Relaxed structures from a DFT study of these cases:
- MoO2Cl2 adsorbed on a full inhibitor layer of butylphosphonic acid (bound by BuPO3H2 + OH* → PC4H10O3* + H2O; 4.7 per nm²) on amorphous Ta2O5 with 4.7 OH per nm²
- the reaction [C4H9O3P]H* + MoO2Cl2 → [C4H9O3P]MoO2Cl* + HCl at a full inhibitor layer of butylphosphonic acid (bound by BuPO3H2 + OH* → PC4H10O3* + H2O; 4.7 per nm²) on amorphous Ta2O5 with 4.7 OH per nm²
- MoO2Cl2 adsorbed on a full inhibitor layer of butylphosphonic acid (bound by BuPO3H2 + OH* → PC4H10O3* + H2O; 4.7 per nm²), less one molecule per cell, on amorphous Ta2O5 with 4.7 OH per nm²
- the reaction O-H* + MoO2Cl2 → O-MoO2Cl* + HCl at a full inhibitor layer of butylphosphonic acid (bound by BuPO3H2 + OH* → PC4H10O3* + H2O; 4.7 per nm²), less one molecule per cell, on amorphous Ta2O5 with 4.7 OH per nm²
- the reaction O-H* + MoO2Cl2 → O-MoOCl2(OH)* at a full inhibitor layer of butylphosphonic acid (bound by BuPO3H2 + OH* → PC4H10O3* + H2O; 4.7 per nm²), less one molecule per cell, on amorphous Ta2O5 with 4.7 OH per nm²

They can include metastable forms and reference structures, such as a clean host or a free molecule. Learned potentials proposed many of the starting structures, and made any amorphous part.

A slab (C20Cl2H57MoO78P5Ta24), relaxed in r2SCAN+rVV10 with the first 49 atoms held:
187
Lattice="11.1278 0 0 -0.443 11.4116 0 0 0 32.5" pbc="T T F"
H 3.724 9.519 6
H 2.882 7.387 6.176
O 2.842 9.295 6.318
O 2.924 6.495 6.567
H 0.595 9.244 6.573
H 1.854 0.684 7.546
O 0.745 9.534 7.479
H 6.773 5.905 7.679
O 9.882 7.999 7.74
O 7.698 6.181 7.752
O 4.599 10.291 7.785
O 2.536 0.328 8.125
O 4.84 5.154 8.054
Ta 2.679 9.712 8.248
Ta 3.183 6.081 8.387
O 7.596 0.341 8.471
O 9.711 10.951 8.577
H 5.228 4.593 8.747
O 1.61 5.16 8.701
O 10.525 2.332 8.774
O 10.202 5.142 8.752
Ta 9.133 6.652 8.841
O 3.209 7.957 8.753
Ta 5.841 0.005 9.033
O 1.934 2.64 8.963
Ta 10.502 9.309 9.037
O 4.866 1.625 9.154
Ta 9.224 1.087 9.33
Ta 0.371 3.85 9.551
O 7.918 2.576 9.663
O 1.227 9.525 9.707
Ta 3.028 1.444 9.814
O 8.508 8.423 9.819
O 3.427 10.754 9.916
O -0.254 7.551 10.129
O 3.652 5.793 10.381
O 8.093 5.995 10.474
O 5.946 4.169 10.618
O 5.814 10.594 10.649
Ta 7.89 4.029 10.814
O 9.86 3.814 10.904
O 9.649 0.663 11.041
O 5.704 8.032 10.97
O 10.435 9.963 11.014
O 1.763 1.004 11.234
O 3.557 2.826 11.165
O 1.224 3.877 11.188
Ta 7.494 7.897 11.373
O 2.809 8.551 11.393
Ta 0.799 8.448 11.53
Ta 4.304 4.603 11.57
Ta 4.34 9.561 11.614
Ta -0.215 11.385 12.266
O 1.303 6.832 12.435
O 10.007 8.012 12.537
O 7.552 9.476 12.459
O 11.048 1.98 12.581
O 8.038 3.675 12.622
Ta 1.998 2.622 12.702
O 3.773 11.044 12.683
O 0.898 9.896 12.804
Ta 10.057 3.53 13.045
O 2.877 4.647 12.968
O 5.414 5.333 12.953
O 7.701 6.794 12.952
O 10.514 5.382 13.216
O 4.86 8.767 13.304
O 1.7 0.809 13.692
O 3.614 2.264 13.665
O 9.656 11.117 13.721
O 0.886 3.697 13.894
Ta 1.426 5.695 13.942
Ta 9.694 7.041 14.081
Ta 8.219 10.011 14.107
Ta 3.556 0.424 14.331
Ta 6.622 5.777 14.308
O 2.919 6.883 14.591
O 9.368 3.171 14.722
O 8.535 5.61 14.91
O 0.212 7.116 14.85
Ta 4.08 8.247 14.941
O 8.74 8.5 15.018
O 3.204 9.893 15.01
O 5.273 0.935 15.139
O 6.872 10.763 15.088
O 5.819 7.176 15.15
O 6.55 4.251 15.44
O 1.333 5.106 15.921
O 7.661 2.03 16.113
O 2.899 0.755 16.233
Ta 8.297 3.926 16.218
Ta 6.557 0.603 16.467
O 10.152 4.4 16.825
O 4.468 8.224 16.969
P 0.409 4.974 17.132
O 7.788 5.747 17.223
Cl 10.524 0.928 17.297
O 4.462 11.098 17.385
P 3.439 0.144 17.538
O 2.055 7.946 17.51
O 7.538 10.911 17.519
H 1.265 2.911 17.627
H 6.14 8.06 17.58
O 9.733 9.205 17.594
H 1.98 9.513 17.591
H 0.88 7.028 17.682
O 0.147 6.34 17.822
P 3.448 7.651 18
O 2.07 10.416 18.02
O 3.634 6.101 18.113
O 8.036 3.423 18.198
C 1.17 3.814 18.238
O 6.93 7.934 18.155
O 6.326 1.551 18.278
H 4.559 5.879 18.45
Mo 9.075 10.522 18.381
H 2.18 4.169 18.456
P 7.275 6.412 18.477
H 3.852 2.2 18.658
C 3.258 1.308 18.872
H 2.202 1.583 18.854
P 7.114 2.579 19.09
O 6.011 5.783 19.057
H 10.422 3.586 19.293
H 9.294 7.259 19.272
C 0.366 3.548 19.515
H 6.054 4.456 19.534
H 7.428 9.231 19.478
H 4.102 9.404 19.463
C 3.83 8.354 19.601
H 9.101 5.575 19.669
C 8.58 6.538 19.684
H 0.551 2.518 19.843
H 8.908 1.235 19.916
O 6.103 3.465 19.856
O 8.099 9.831 19.859
H 4.713 7.826 19.976
Cl 10.637 11.003 20.115
C 3.594 0.721 20.242
H 1.815 8.814 20.205
H 4.641 0.402 20.267
C 8.098 1.815 20.365
H 0.486 5.531 20.352
H 2.534 11.243 20.401
H 2.302 7.169 20.576
C 2.651 8.208 20.567
C 0.705 4.501 20.655
H 6.838 0.136 20.843
H 1.784 4.458 20.844
H 8.596 2.647 20.876
C 8.155 6.914 21.105
H 7.364 7.671 21.089
H 2.314 2.109 21.256
H 4.01 2.571 21.255
C 7.29 0.987 21.362
C 3.332 1.718 21.365
H 9.688 8.37 21.423
H 7.723 6.037 21.6
H 6.472 1.599 21.757
H 9.997 4.28 21.796
C -0.052 4.155 21.931
H 10.159 6.738 21.863
C 9.333 7.455 21.908
C 3.013 8.628 21.987
H 3.444 9.635 21.965
H 8.495 11.242 22.1
H 0.126 3.115 22.22
H 3.796 7.967 22.373
C 8.151 0.47 22.509
H 1.021 9.275 22.538
C 3.482 1.088 22.742
H 0.246 4.791 22.766
H 2.745 0.294 22.888
H 4.473 0.643 22.866
C 1.801 8.605 22.908
H 8.651 1.316 22.994
H 1.37 7.601 22.96
H 6.369 10.269 23.061
C 8.973 7.742 23.357
H 8.155 8.463 23.417
H 3.344 1.823 23.538
C 6.885 11.112 23.532
H 8.653 6.833 23.874
H 9.822 8.156 23.903
H 2.06 8.912 23.922
H 6.569 0.338 23.99
H 7.512 10.714 24.332

A slab (C20Cl2H57MoO78P5Ta24), relaxed in r2SCAN+rVV10 with the first 49 atoms held:
187
Lattice="11.1278 0 0 -0.443 11.4116 0 0 0 32.5" pbc="T T F"
H 3.724 9.519 6
H 2.882 7.387 6.176
O 2.842 9.295 6.318
O 2.924 6.495 6.567
H 0.595 9.244 6.573
H 1.854 0.684 7.546
O 0.745 9.534 7.479
H 6.773 5.905 7.679
O 9.882 7.999 7.74
O 7.698 6.181 7.752
O 4.599 10.291 7.785
O 2.536 0.328 8.125
O 4.84 5.154 8.054
Ta 2.679 9.712 8.248
Ta 3.183 6.081 8.387
O 7.596 0.341 8.471
O 9.711 10.951 8.577
H 5.228 4.593 8.747
O 1.61 5.16 8.701
O 10.525 2.332 8.774
O 10.202 5.142 8.752
Ta 9.133 6.652 8.841
O 3.209 7.957 8.753
Ta 5.841 0.005 9.033
O 1.934 2.64 8.963
Ta 10.502 9.309 9.037
O 4.866 1.625 9.154
Ta 9.224 1.087 9.33
Ta 0.371 3.85 9.551
O 7.918 2.576 9.663
O 1.227 9.525 9.707
Ta 3.028 1.444 9.814
O 8.508 8.423 9.819
O 3.427 10.754 9.916
O -0.254 7.551 10.129
O 3.652 5.793 10.381
O 8.093 5.995 10.474
O 5.946 4.169 10.618
O 5.814 10.594 10.649
Ta 7.89 4.029 10.814
O 9.86 3.814 10.904
O 9.649 0.663 11.041
O 5.704 8.032 10.97
O 10.435 9.963 11.014
O 1.763 1.004 11.234
O 3.557 2.826 11.165
O 1.224 3.877 11.188
Ta 7.494 7.897 11.373
O 2.809 8.551 11.393
Ta 0.802 8.452 11.532
Ta 4.317 4.608 11.579
Ta 4.327 9.564 11.584
Ta -0.27 11.353 12.304
O 1.32 6.804 12.406
O -0.07 1.975 12.54
O 8.051 3.759 12.618
O 10.123 7.982 12.574
O 7.609 9.407 12.553
O 3.671 11.024 12.641
Ta 1.993 2.593 12.686
O 0.947 9.903 12.78
Ta 10.123 3.574 12.935
O 2.892 4.633 12.967
O 5.453 5.298 12.975
O 7.769 6.786 12.992
O 10.505 5.404 13.27
O 4.853 8.773 13.251
O 1.632 0.787 13.743
O 3.533 2.238 13.691
O 9.689 11.001 13.719
O 0.864 3.7 13.867
Ta 1.468 5.697 13.907
O 7.776 0.653 14.07
H 8.415 1.389 14.051
Ta 9.713 7.116 14.142
Ta 8.044 10.112 14.237
Ta 3.464 0.33 14.292
Ta 6.675 5.755 14.34
O 9.297 2.95 14.52
O 2.956 6.952 14.494
O 5.256 0.907 14.793
O 0.255 7.072 14.934
Ta 4.158 8.249 14.913
O 8.856 8.605 15.043
O 3.228 9.9 15.033
O 8.575 5.686 15.095
O 5.804 7.117 15.213
O 6.399 10.045 15.229
O 6.724 4.272 15.478
Ta 6.678 0.533 15.865
O 1.661 5.056 15.873
H -0.136 11.337 16.043
Ta 8.576 3.764 16.118
O 3.158 0.757 16.341
O 7.312 2.191 16.444
O 8.26 11.301 16.372
O 10.379 4.637 16.474
O 9.756 2.208 16.942
P 0.629 5.029 16.999
H 0.442 7.131 16.957
O 4.039 8.193 16.977
C -0.312 11.395 17.123
P 9.654 0.726 17.291
O 5.434 0.17 17.358
H 0.706 9.532 17.356
H 0.859 0.698 17.513
O 4.518 5.841 17.531
H 6.654 8.31 17.468
P 3.89 0.269 17.592
H 5.935 3.211 17.614
H 10.102 9.401 17.611
H 3.3 9.493 17.602
O 0.537 6.461 17.658
H 1.327 2.978 17.82
C -0.153 10.035 17.812
O 8.165 4.327 17.987
H 4.887 5.12 18.089
P 4.616 7.295 18.106
O 2.947 10.293 18.072
C 1.139 3.943 18.304
H 6.941 6.861 18.395
C 6.332 7.77 18.364
O 5.839 3.64 18.49
O 9.151 0.551 18.746
H 3.828 2.354 18.718
H 2.095 4.317 18.687
C 3.614 1.319 18.992
H 10.307 3.403 19.014
H 8.578 1.329 19.115
P 7.312 3.724 19.143
H 2.546 1.261 19.225
H 8.477 9.359 19.152
C 0.084 10.161 19.314
C 0.102 3.815 19.424
O 3.791 7.503 19.356
H 1.373 8.447 19.506
H 6.006 9.568 19.52
H 0.901 10.872 19.476
O 7.765 2.401 19.646
C 6.521 8.606 19.631
H -0.125 4.809 19.816
H 10.81 8.083 19.804
H 10.331 10.593 19.792
H 5.518 1.033 19.964
C 0.458 8.837 19.952
C 7.983 8.835 19.975
H 6.641 5.773 20.143
H 8.48 7.862 20.07
C 4.459 0.882 20.196
H 0.713 1.901 20.191
O 4.194 5.092 20.27
C 7.285 4.944 20.441
H 8.314 5.324 20.446
H 3.876 11.222 20.38
H 6.032 8.114 20.476
C 0.588 2.927 20.561
O 1.668 6.145 20.581
H 1.575 3.267 20.894
Mo 3.273 6.303 21.046
H 0.629 8.941 21.025
H 7.724 10.635 21.149
H 4.162 2.736 21.246
C 8.132 9.628 21.265
H 9.759 2.578 21.419
C 4.102 1.661 21.456
H 9.178 9.721 21.561
H 3.058 1.462 21.723
C 10.746 2.924 21.734
H 5.885 4.013 21.787
C 6.889 4.439 21.829
H 7.568 3.635 22.126
H 10.641 3.933 22.142
Cl 3.847 8.304 22.12
H 7.595 9.141 22.083
H 8.757 6.577 22.237
H 6.061 1.473 22.357
H -0.035 2.273 22.538
H 6.254 6.372 22.543
C 5.014 1.294 22.617
H 4.913 0.237 22.873
C 6.922 5.563 22.863
Cl 3.187 5.26 23.098
C 8.315 6.122 23.127
H 4.781 1.883 23.506
H 8.992 5.335 23.468
H 6.499 5.182 23.796
H 8.286 6.893 23.898
